Relaxed structures: InAs0.5625P0.4375/In0.6875Al0.3125As0.25P0.75 on InP(001)

Each layer is strained to the substrate's lattice, and an alloy is one quasirandom cell.

A superlattice of the two layers (Al6As22In42P26), relaxed in r2SCAN:
96
Lattice="8.3226 0 0 0 8.3226 0 0 0 35.4591" pbc="T T T"
In 4.135 4.177 0.734
In 0.016 4.148 0.8
In 4.172 8.307 0.786
In 8.299 0.006 0.852
As 6.216 4.182 2.295
P 6.216 8.3 2.3
As 2.099 4.166 2.355
As 2.096 8.319 2.364
In 6.223 2.039 3.784
In 6.204 6.282 3.843
In 2.092 2.082 3.907
In 2.122 6.242 3.93
As 4.199 2.077 5.42
As 8.279 2.077 5.393
P 4.194 6.248 5.393
As 8.295 6.247 5.402
In 4.216 4.217 6.912
In 4.21 8.27 6.921
In 8.272 0.002 6.966
In 8.266 4.16 6.958
As 2.095 4.179 8.441
As 2.095 8.307 8.442
P 6.225 4.18 8.457
P 6.226 8.306 8.459
In 6.199 2.083 9.894
In 6.239 6.242 9.946
In 2.132 2.077 9.978
In 2.083 6.248 10.028
P 4.192 2.075 11.449
As 8.301 2.076 11.446
P 8.297 6.25 11.444
P 4.188 6.25 11.453
In 4.215 0.002 12.928
In 4.18 4.16 12.9
In 8.313 4.211 12.943
In 8.272 8.276 12.968
As 2.094 8.306 14.447
As 2.099 4.183 14.467
As 6.232 4.171 14.496
P 6.233 8.313 14.473
In 6.258 2.03 15.984
In 2.071 2.073 15.989
In 2.136 6.255 16.048
In 6.201 6.294 16.009
As 4.162 2.057 17.527
P 4.182 6.272 17.539
As 8.317 6.261 17.535
As 0.008 2.067 17.573
In 4.187 4.201 18.996
In 8.314 4.183 19.099
In 4.178 8.289 19.081
In 8.316 8.306 19.141
P 6.21 4.159 20.499
P 6.226 0.012 20.574
As 2.133 4.255 20.613
As 2.108 8.239 20.687
In 6.208 2.119 22.004
In 6.18 6.215 21.971
In 2.12 2.112 22.13
Al 2.162 6.22 22.07
As 0.079 6.125 23.362
P 8.28 2.195 23.48
P 4.097 6.23 23.476
P 4.213 2.089 23.596
In 8.262 0.001 24.772
Al 4.173 4.188 24.789
Al 8.307 4.152 24.809
Al 4.217 8.291 24.758
P 2.083 4.154 26
As 2.184 0.008 26.098
P 6.233 4.268 26.071
P 6.129 8.213 26.168
In 6.213 2.106 27.491
In 2.093 6.176 27.539
Al 6.217 6.213 27.484
In 2.097 2.149 27.557
P 8.195 6.225 28.83
P 4.282 6.202 28.876
P 4.171 2.108 28.997
P 8.304 2.092 28.954
In 8.277 8.28 30.346
In 4.213 4.188 30.426
In 8.268 4.199 30.383
In 4.204 8.286 30.351
P 6.24 0.006 31.85
P 6.251 4.153 31.902
As 2.071 4.268 31.926
As 2.081 8.207 31.88
In 6.251 2.065 33.338
In 6.207 6.255 33.304
In 2.068 2.059 33.354
Al 2.122 6.255 33.354
As 0.09 6.257 34.726
P 4.07 6.258 34.713
P 4.165 2.065 34.787
P 8.315 2.061 34.822
